Relaxed structures from a DFT study of the reaction O-H* + MgCp2 → O-Mg(C5H5)* + CpH (first ligand exchange) on hydroxylated β-Ga2O3(010), with 5.8 terminal OH and 5.8 bridging OH per nm²

They can include metastable forms and reference structures, such as a clean host or a free molecule. Learned potentials proposed many of the starting structures, and made any amorphous part.

A slab (C5Ga48H36MgO88), relaxed in r2SCAN+rVV10 with the first 64 atoms held:
178
Lattice="11.595 0 0 -2.9132 11.8541 0 0 0 27.5" pbc="T T F"
H 0.086 2.013 6
H 5.876 2.017 6.003
H 3.481 5.823 6.08
H 9.279 5.826 6.08
H 0.776 6.104 6.14
H 6.575 6.106 6.142
H 3.143 9.469 6.338
H 8.938 9.467 6.337
O 2.661 6.245 6.365
O 8.458 6.245 6.366
O -0.102 5.953 6.536
O 5.697 5.956 6.537
O 2.764 10.25 6.752
O 8.56 10.249 6.751
O -0.211 1.915 6.909
O 5.583 1.913 6.912
H -0.789 7.461 7.334
H 5.008 7.463 7.335
H 4.661 0.448 7.402
H 10.461 0.448 7.402
H -1.98 11.414 7.382
H 3.818 11.414 7.382
H 4.384 3.201 7.571
H 10.173 3.206 7.567
Ga 0.117 4.928 8.009
Ga 5.914 4.929 8.009
Ga 2.827 6.977 7.999
Ga 8.624 6.977 8
O 1.466 0.061 8.066
O 7.263 0.061 8.067
O -1.32 7.886 8.054
O 4.477 7.888 8.054
O 1.3 11.826 8.139
O 7.098 11.827 8.137
O 1.547 3.789 8.156
O 7.344 3.789 8.156
O 4.306 3.982 8.152
O 10.102 3.982 8.155
O 1.374 8.075 8.207
O 7.172 8.075 8.207
Ga 1.709 9.922 8.244
Ga 7.506 9.922 8.243
Ga 1.116 1.959 8.26
Ga 6.912 1.959 8.261
Ga 2.921 4.041 9.534
Ga 8.717 4.042 9.535
Ga 4.236 1.048 9.645
Ga 10.034 1.049 9.644
O 2.686 2.036 9.598
O 8.483 2.036 9.598
O 0.06 5.902 9.586
O 5.857 5.903 9.587
O 2.857 5.961 9.554
O 8.654 5.961 9.555
Ga -0.029 7.827 9.558
Ga 5.768 7.827 9.558
O 0.17 9.835 9.603
O 5.967 9.835 9.604
Ga -1.381 10.825 9.586
Ga 4.416 10.825 9.586
O 2.834 9.941 9.747
O 8.632 9.941 9.747
O 0.026 1.931 9.768
O 5.823 1.93 9.769
O 4.151 3.974 11.045
O -1.295 7.875 11.045
O 4.506 7.887 11.039
O 1.541 3.848 11.13
O 7.341 3.846 11.131
O 9.949 3.98 11.052
Ga -0.035 4.844 11.073
Ga 5.763 4.834 11.064
Ga 2.902 7.006 11.071
Ga 8.692 6.992 11.087
O 1.33 8.012 11.146
O 7.128 8.014 11.138
O 4.272 0.042 11.186
O 10.077 0.047 11.186
Ga 1.33 1.871 11.212
Ga 7.129 1.869 11.221
Ga 1.552 9.987 11.216
Ga 7.346 9.991 11.208
O -1.402 11.816 11.153
O 4.397 11.814 11.157
O 2.778 2.052 12.648
Ga 2.984 4.045 12.556
Ga 8.784 4.045 12.569
O 0.049 5.895 12.584
O 5.84 5.902 12.56
O 2.819 5.963 12.588
O 8.62 5.961 12.608
Ga -0.14 7.811 12.574
Ga 5.679 7.82 12.564
O 5.89 9.812 12.649
Ga 4.36 1.061 12.726
Ga 10.15 1.06 12.729
O 0.168 1.93 12.742
O 5.976 1.909 12.745
O 8.578 2.055 12.655
O 0.094 9.791 12.655
O 8.504 9.945 12.741
Ga -1.474 10.804 12.698
Ga 4.32 10.822 12.717
O 2.706 9.952 12.755
O 4.292 3.992 13.995
O 10.086 3.972 14.025
O -1.41 7.843 14.05
O 4.379 7.864 14.009
O 1.65 3.904 14.143
O 7.413 3.883 14.142
Ga 0.075 4.853 14.089
Ga 5.877 4.888 14.072
Ga 2.809 6.955 14.134
O 7.035 7.951 14.147
Ga 1.427 1.895 14.221
Ga 8.592 6.933 14.193
O 1.256 7.948 14.184
Ga 1.447 9.968 14.242
Ga 7.236 9.957 14.22
O -1.421 11.822 14.242
O 4.27 0.039 14.255
O 10.081 0.046 14.265
Ga 7.229 1.902 14.263
O 4.382 11.836 14.272
Ga 3.208 3.995 15.507
Ga 8.955 4.075 15.518
Ga -0.256 7.833 15.518
Ga 5.503 7.853 15.517
O 2.78 2.162 15.631
O 8.628 2.213 15.647
O 0.104 5.916 15.605
O 5.864 5.952 15.583
O 0.042 9.703 15.601
O 5.851 9.7 15.597
O 0.098 2.01 15.712
O 5.847 1.954 15.667
O 2.846 5.881 15.669
O 8.624 5.911 15.683
O 8.548 9.847 15.718
Ga 4.222 1.036 15.813
Ga 10.052 1.07 15.812
O 2.742 9.926 15.757
Ga -1.419 10.789 15.779
Ga 4.409 10.811 15.818
H 5.778 2.743 16.236
H -0.332 5.443 16.344
H 5.437 5.454 16.319
H 3.377 6.4 16.348
H 0.657 1.721 16.457
H 8.005 10.2 16.453
H 2.206 10.34 16.474
O 4.533 4.034 16.86
O 4.393 7.534 16.977
O 9.973 4.415 17.125
O -1.069 7.6 17.188
O 4.385 0.006 17.288
O 10.258 0.063 17.304
O -1.399 11.74 17.323
H 4.013 8.312 17.395
O 4.6 11.553 17.445
Mg 9.075 6.245 17.597
H 6.722 0.171 17.729
H 10.14 3.7 17.744
H -2.284 11.736 17.722
H 0.601 11.741 17.697
H 6.461 11.761 17.685
H 4.244 4.031 17.777
H -1.046 8.368 17.765
H 6.029 6.379 18.257
C 6.985 6.414 18.755
H 7.406 8.604 18.781
C 7.711 7.598 19.038
H 7.389 4.285 19.278
C 7.694 5.322 19.308
C 8.863 7.234 19.778
C 8.857 5.83 19.939
H 9.61 7.91 20.171
H 9.597 5.251 20.473

A slab (C5Ga48H36MgO88), relaxed in r2SCAN+rVV10 with the first 64 atoms held:
178
Lattice="11.595 0 0 -2.9132 11.8541 0 0 0 27.5" pbc="T T F"
H 0.086 2.013 6
H 5.876 2.017 6.003
H 3.481 5.823 6.08
H 9.279 5.826 6.08
H 0.776 6.104 6.14
H 6.575 6.106 6.142
H 3.143 9.469 6.338
H 8.938 9.467 6.337
O 2.661 6.245 6.365
O 8.458 6.245 6.366
O -0.102 5.953 6.536
O 5.697 5.956 6.537
O 2.764 10.25 6.752
O 8.56 10.249 6.751
O -0.211 1.915 6.909
O 5.583 1.913 6.912
H -0.789 7.461 7.334
H 5.008 7.463 7.335
H 4.661 0.448 7.402
H 10.461 0.448 7.402
H -1.98 11.414 7.382
H 3.818 11.414 7.382
H 4.384 3.201 7.571
H 10.173 3.206 7.567
Ga 0.117 4.928 8.009
Ga 5.914 4.929 8.009
Ga 2.827 6.977 7.999
Ga 8.624 6.977 8
O 1.466 0.061 8.066
O 7.263 0.061 8.067
O -1.32 7.886 8.054
O 4.477 7.888 8.054
O 1.3 11.826 8.139
O 7.098 11.827 8.137
O 1.547 3.789 8.156
O 7.344 3.789 8.156
O 4.306 3.982 8.152
O 10.102 3.982 8.155
O 1.374 8.075 8.207
O 7.172 8.075 8.207
Ga 1.709 9.922 8.244
Ga 7.506 9.922 8.243
Ga 1.116 1.959 8.26
Ga 6.912 1.959 8.261
Ga 2.921 4.041 9.534
Ga 8.717 4.042 9.535
Ga 4.236 1.048 9.645
Ga 10.034 1.049 9.644
O 2.686 2.036 9.598
O 8.483 2.036 9.598
O 0.06 5.902 9.586
O 5.857 5.903 9.587
O 2.857 5.961 9.554
O 8.654 5.961 9.555
Ga -0.029 7.827 9.558
Ga 5.768 7.827 9.558
O 0.17 9.835 9.603
O 5.967 9.835 9.604
Ga -1.381 10.825 9.586
Ga 4.416 10.825 9.586
O 2.834 9.941 9.747
O 8.632 9.941 9.747
O 0.026 1.931 9.768
O 5.823 1.93 9.769
O 4.148 3.977 11.047
O 9.95 3.979 11.048
O -1.291 7.88 11.043
O 4.506 7.88 11.039
O 1.541 3.849 11.134
O 7.339 3.844 11.134
Ga -0.034 4.845 11.073
Ga 5.761 4.832 11.061
Ga 2.898 7.001 11.075
Ga 8.701 6.999 11.076
O 1.333 8.013 11.142
O 7.132 8.012 11.14
O 4.4 11.82 11.149
O 4.278 0.046 11.188
O 10.072 0.045 11.185
Ga 1.33 1.867 11.218
Ga 7.125 1.871 11.219
Ga 1.547 9.988 11.234
Ga 7.355 9.989 11.211
O -1.402 11.814 11.159
Ga 2.978 4.046 12.559
Ga 8.789 4.038 12.562
O 0.042 5.913 12.572
O 5.852 5.896 12.559
O 2.818 5.965 12.6
O 8.614 5.952 12.594
Ga -0.121 7.838 12.575
Ga 5.677 7.813 12.557
O 5.894 9.797 12.648
Ga 4.347 1.054 12.732
Ga 10.151 1.058 12.725
O 0.167 1.925 12.74
O 5.963 1.923 12.745
O 2.773 2.058 12.66
O 8.577 2.058 12.66
O 0.098 9.8 12.657
O 8.513 9.946 12.746
Ga -1.46 10.81 12.717
Ga 4.322 10.806 12.687
O 2.711 9.943 12.761
O 4.293 3.992 13.996
O 10.091 4 14.011
O -1.413 7.845 14.028
O 4.401 7.834 14.013
Ga 0.074 4.911 14.093
Ga 5.88 4.88 14.068
Ga 8.604 6.947 14.14
Ga 2.803 6.973 14.147
O 10.068 0.025 14.248
Ga 7.203 1.897 14.248
O 1.626 3.924 14.159
O 7.434 3.891 14.168
O 1.24 7.944 14.178
O 7.054 7.943 14.158
Ga 7.249 9.949 14.223
O 4.385 11.837 14.23
O 4.272 0.032 14.266
Ga 1.394 1.906 14.253
Ga 1.525 9.946 14.344
O -1.436 11.834 14.269
Ga 3.198 4.018 15.503
Ga 9.003 3.986 15.52
Ga 5.522 7.835 15.518
Ga -0.301 7.855 15.545
O 2.757 2.194 15.621
O 5.94 5.934 15.583
O 0.112 5.955 15.629
O 0.03 9.7 15.623
O 5.859 9.689 15.604
O 5.841 1.943 15.699
O 0.009 1.957 15.654
O 8.559 2.149 15.66
O 2.873 5.898 15.683
O 8.658 5.872 15.674
O 8.534 9.878 15.742
Ga 4.347 10.719 15.697
Ga 9.999 1.015 15.803
Ga 4.19 1.068 15.782
O 2.751 9.851 15.785
Ga -1.417 10.801 15.808
H -0.065 2.741 16.232
H 5.703 2.774 16.205
H -0.351 5.461 16.346
H 5.488 5.46 16.318
H 3.458 6.397 16.346
H 9.199 6.396 16.35
H 7.991 10.282 16.457
O 4.556 4.019 16.833
O 10.332 4.027 16.869
O 4.497 7.43 17.001
O -1.422 7.506 16.995
H 6.963 0.618 17.276
H -1.898 8.275 17.32
O 7.258 11.84 17.283
O 4.15 0.206 17.375
H 4.028 8.157 17.428
O 4.195 11.521 17.368
O -1.346 11.554 17.447
H 0.729 0.104 17.705
H 3.205 0.115 17.651
Mg 2.334 10.44 17.706
H 6.397 11.622 17.667
H 4.277 3.977 17.752
H 10.039 4.043 17.784
H 1.924 7.389 18.209
C 1.959 8.316 18.766
H -0.167 8.967 18.763
C 0.852 9.142 19.07
H 4.106 8.473 19.39
C 3.112 8.897 19.362
C 1.312 10.219 19.863
C 2.703 10.073 20.039
H 0.703 11.024 20.247
H 3.349 10.733 20.6

A slab (C5Ga48H36MgO88), relaxed in r2SCAN+rVV10 with the first 64 atoms held:
178
Lattice="11.595 0 0 -2.9132 11.8541 0 0 0 27.5" pbc="T T F"
H 0.086 2.013 6
H 5.876 2.017 6.003
H 3.481 5.823 6.08
H 9.279 5.826 6.08
H 0.776 6.104 6.14
H 6.575 6.106 6.142
H 3.143 9.469 6.338
H 8.938 9.467 6.337
O 2.661 6.245 6.366
O 8.458 6.245 6.366
O -0.102 5.953 6.536
O 5.697 5.956 6.538
O 2.764 10.25 6.752
O 8.56 10.249 6.75
O -0.211 1.915 6.909
O 5.583 1.913 6.912
H -0.789 7.461 7.334
H 5.008 7.463 7.335
H 4.661 0.448 7.402
H 10.461 0.448 7.402
H -1.98 11.414 7.382
H 3.818 11.414 7.382
H 4.384 3.201 7.571
H 10.173 3.206 7.567
Ga 0.117 4.928 8.009
Ga 5.914 4.929 8.009
Ga 2.827 6.977 7.999
Ga 8.624 6.977 8
O 1.466 0.061 8.066
O 7.262 0.062 8.067
O -1.32 7.886 8.054
O 4.476 7.888 8.054
O 1.3 11.826 8.138
O 7.098 11.827 8.137
O 1.547 3.789 8.156
O 7.344 3.789 8.156
O 4.306 3.982 8.152
O 10.102 3.982 8.155
O 1.374 8.075 8.206
O 7.172 8.075 8.206
Ga 1.709 9.922 8.244
Ga 7.506 9.922 8.244
Ga 1.116 1.959 8.26
Ga 6.912 1.959 8.261
Ga 2.921 4.041 9.534
Ga 8.717 4.042 9.535
Ga 4.236 1.048 9.644
Ga 10.034 1.049 9.644
O 2.686 2.036 9.598
O 8.483 2.036 9.598
O 0.06 5.902 9.586
O 5.857 5.903 9.587
O 2.857 5.961 9.554
O 8.654 5.961 9.554
Ga -0.03 7.827 9.558
Ga 5.768 7.827 9.558
O 0.17 9.834 9.603
O 5.967 9.835 9.604
Ga -1.381 10.825 9.586
Ga 4.416 10.825 9.586
O 2.834 9.941 9.747
O 8.632 9.941 9.747
O 0.026 1.931 9.768
O 5.823 1.93 9.769
O 4.149 3.973 11.049
O -1.291 7.88 11.045
O 4.505 7.888 11.036
O 1.54 3.847 11.131
O 7.341 3.85 11.141
O 9.952 3.984 11.053
Ga 5.76 4.837 11.071
Ga -0.031 4.853 11.09
Ga 2.9 7.008 11.064
Ga 8.696 7.005 11.064
O 1.331 8.014 11.136
O 7.127 8.015 11.136
O 4.274 0.048 11.187
O 10.073 0.049 11.186
Ga 1.327 1.871 11.216
Ga 7.125 1.874 11.223
Ga 1.548 9.993 11.215
Ga 7.344 9.993 11.207
O -1.407 11.815 11.154
O 4.397 11.82 11.154
Ga 2.974 4.044 12.563
Ga 8.8 4.047 12.572
O 0.04 5.896 12.603
O 5.841 5.903 12.571
O 2.822 5.962 12.575
O 8.612 5.966 12.585
Ga -0.118 7.812 12.569
Ga 5.669 7.824 12.561
O 0.092 9.801 12.647
O 5.885 9.814 12.641
Ga 4.353 1.058 12.734
Ga 10.143 1.063 12.727
O 0.164 1.921 12.746
O 2.772 2.049 12.655
O 8.572 2.066 12.663
O 8.501 9.936 12.74
O 2.704 9.954 12.748
Ga -1.479 10.805 12.703
Ga 4.314 10.822 12.711
O 5.971 1.914 12.751
O 4.282 3.993 14.004
O 10.074 4.01 14.043
O -1.403 7.88 14.038
O 4.379 7.867 14.008
Ga 5.858 4.896 14.092
Ga 2.802 6.964 14.11
Ga 8.599 7.015 14.09
O 1.265 7.968 14.134
O 7.023 7.96 14.136
Ga 1.417 1.892 14.228
O 1.64 3.907 14.15
O 7.414 3.907 14.19
Ga 0.075 4.913 14.174
Ga 1.439 9.956 14.241
Ga 7.226 9.964 14.218
O 4.261 0.028 14.26
O 10.08 0.038 14.257
Ga 7.211 1.893 14.267
O -1.426 11.808 14.257
O 4.37 11.829 14.267
Ga 3.174 4.001 15.513
Ga 8.934 4.028 15.518
Ga -0.242 7.77 15.517
Ga 5.485 7.857 15.524
O 2.765 2.156 15.635
O 8.61 2.162 15.624
O 2.868 5.903 15.637
O 5.882 5.962 15.609
O 8.605 5.952 15.607
O 0.037 9.643 15.624
O 5.843 9.702 15.592
O 0.069 2.025 15.694
O 5.826 1.954 15.668
O 0.086 5.928 15.661
O 8.538 9.835 15.722
Ga 4.203 1.03 15.82
Ga 10.05 1.049 15.809
O 2.737 9.91 15.753
Ga -1.41 10.756 15.789
Ga 4.395 10.808 15.815
H 5.742 2.75 16.228
H 5.416 5.47 16.329
H 3.38 6.412 16.328
H 9.053 6.402 16.35
H 0.615 1.843 16.477
H 8 10.211 16.45
H 2.198 10.319 16.472
O 4.512 4.046 16.853
O 4.426 7.538 17.016
O 9.739 4.267 17.19
O -1.155 7.411 17.184
O 10.259 0.057 17.308
O -1.374 11.682 17.344
O 1.47 11.839 17.282
H 4.045 8.32 17.425
O 4.59 11.543 17.445
Mg -0.316 5.528 17.558
H 6.709 0.153 17.732
H -2.265 11.738 17.723
H 0.603 11.716 17.701
H 6.461 11.746 17.683
H 9.716 3.497 17.764
H 4.206 4.077 17.765
H -1.342 8.137 17.785
H 2.034 3.406 17.943
H 2.658 6.041 18.294
C 1.474 4.148 18.502
C 1.803 5.516 18.695
H -0.164 2.9 19.346
C 0.313 3.868 19.259
C 0.834 6.076 19.558
C -0.092 5.058 19.901
H 0.82 7.096 19.914
H -0.939 5.167 20.564

A slab (C5Ga48H36MgO88), relaxed in r2SCAN+rVV10 with the first 64 atoms held:
178
Lattice="11.595 0 0 -2.9132 11.8541 0 0 0 27.5" pbc="T T F"
H 0.086 2.013 6
H 5.876 2.017 6.003
H 3.481 5.823 6.08
H 9.279 5.826 6.08
H 0.776 6.104 6.14
H 6.575 6.106 6.142
H 3.143 9.469 6.338
H 8.938 9.467 6.337
O 2.661 6.245 6.365
O 8.458 6.245 6.366
O -0.102 5.953 6.536
O 5.697 5.956 6.537
O 2.764 10.25 6.752
O 8.56 10.249 6.751
O -0.211 1.915 6.909
O 5.583 1.913 6.912
H -0.789 7.461 7.334
H 5.008 7.463 7.335
H 4.661 0.448 7.402
H 10.461 0.448 7.402
H -1.98 11.414 7.382
H 3.818 11.414 7.382
H 4.384 3.201 7.571
H 10.173 3.206 7.567
Ga 0.117 4.928 8.009
Ga 5.914 4.929 8.009
Ga 2.827 6.977 7.999
Ga 8.624 6.977 8
O 1.466 0.061 8.066
O 7.263 0.061 8.067
O -1.32 7.886 8.054
O 4.477 7.888 8.054
O 1.3 11.826 8.139
O 7.098 11.827 8.137
O 1.547 3.789 8.156
O 7.344 3.789 8.156
O 4.306 3.982 8.152
O 10.102 3.982 8.155
O 1.374 8.075 8.207
O 7.172 8.075 8.207
Ga 1.709 9.922 8.244
Ga 7.506 9.922 8.243
Ga 1.116 1.959 8.26
Ga 6.912 1.959 8.261
Ga 2.921 4.041 9.534
Ga 8.717 4.042 9.535
Ga 4.236 1.048 9.645
Ga 10.034 1.049 9.644
O 2.686 2.036 9.598
O 8.483 2.036 9.598
O 0.06 5.902 9.586
O 5.857 5.903 9.587
O 2.857 5.961 9.554
O 8.654 5.961 9.555
Ga -0.029 7.827 9.558
Ga 5.768 7.827 9.558
O 0.17 9.835 9.603
O 5.967 9.835 9.604
Ga -1.381 10.825 9.586
Ga 4.416 10.825 9.586
O 2.834 9.941 9.747
O 8.632 9.941 9.747
O 0.026 1.931 9.768
O 5.823 1.93 9.769
O -1.285 7.882 11.044
O 4.51 7.875 11.044
O 1.548 3.852 11.137
O 7.331 3.857 11.131
O 4.157 3.992 11.051
O 9.939 3.978 11.056
Ga -0.04 4.828 11.063
Ga 5.764 4.87 11.111
Ga 2.903 6.999 11.068
Ga 8.699 7.013 11.063
O 1.334 8.007 11.138
O 7.128 8.01 11.133
O 4.272 0.044 11.189
O 10.07 0.057 11.188
Ga 1.334 1.872 11.215
Ga 7.113 1.876 11.22
Ga 1.552 9.988 11.21
Ga 7.339 9.996 11.206
O -1.399 11.815 11.154
O 4.39 11.82 11.153
Ga 3.005 4.046 12.563
Ga 8.743 4.064 12.561
O 0.058 5.888 12.568
O 5.834 5.897 12.636
O 2.83 5.969 12.599
O 8.616 5.975 12.58
Ga -0.112 7.805 12.565
Ga 5.687 7.813 12.568
O 0.096 9.789 12.65
O 5.901 9.807 12.619
Ga 4.341 1.05 12.739
Ga 10.135 1.094 12.716
O 0.166 1.936 12.732
O 5.942 1.935 12.742
O 2.773 2.058 12.651
O 8.551 2.081 12.662
O 2.709 9.926 12.736
O 8.511 9.933 12.729
Ga -1.473 10.796 12.697
Ga 4.324 10.803 12.701
O 4.264 4.004 14.042
O 10.049 4.035 14.014
O -1.389 7.81 14.03
O 4.426 7.917 14.032
Ga 0.056 4.877 14.079
Ga 2.862 7.034 14.1
Ga 8.604 6.957 14.129
O 7.077 7.967 14.149
O 10.076 0.069 14.234
Ga 1.394 1.852 14.241
Ga 7.177 1.918 14.234
O 1.599 3.878 14.192
O 7.391 3.947 14.185
O 1.246 7.929 14.163
Ga 1.447 9.947 14.232
Ga 7.256 10.001 14.207
O -1.435 11.8 14.248
O 4.351 11.834 14.235
O 4.293 0.009 14.263
Ga 5.825 4.974 14.261
Ga 3.116 3.91 15.481
Ga 8.938 4.012 15.514
Ga -0.296 7.861 15.545
Ga 5.629 7.864 15.523
O 5.878 9.763 15.524
O 0.012 1.958 15.642
O 2.798 2.071 15.57
O 8.548 2.171 15.63
O 0.164 5.923 15.646
O 0.059 9.699 15.597
O 2.831 9.749 15.63
O 5.851 2.006 15.707
O 8.579 5.909 15.681
O 2.792 5.95 15.653
O 5.589 5.982 15.735
O 8.553 9.9 15.719
Ga 4.257 0.989 15.835
Ga 9.983 1.037 15.811
Ga -1.396 10.804 15.816
Ga 4.393 10.79 15.772
H 1.857 6.015 15.962
H -0.031 2.739 16.221
H -0.372 5.435 16.334
H 9.106 6.412 16.369
H 6.405 1.751 16.468
H 2.438 9.539 16.497
H 8.006 10.265 16.451
O 10.297 4.086 16.84
O -1.372 7.483 16.999
O 3.729 4.161 17.216
O 10.178 0.017 17.284
Mg 4.12 6.11 17.325
O 5.006 7.836 17.271
O 4.365 11.741 17.305
O 4.454 0.201 17.433
O -1.231 11.534 17.446
H -1.644 8.231 17.538
H 0.862 0.095 17.737
H 3.474 11.706 17.695
H 6.403 11.733 17.707
H 3.766 3.376 17.766
H 10.023 4.126 17.761
H 4.679 8.569 17.807
H 0.665 11.803 17.773
H 0.99 8.656 17.894
H 1.252 5.998 18.185
C 1.808 8.144 18.389
C 1.955 6.749 18.527
C 2.802 8.77 19.178
H 2.923 9.838 19.311
C 3.057 6.511 19.402
C 3.557 7.772 19.808
H 3.305 5.556 19.852
H 4.385 7.932 20.485
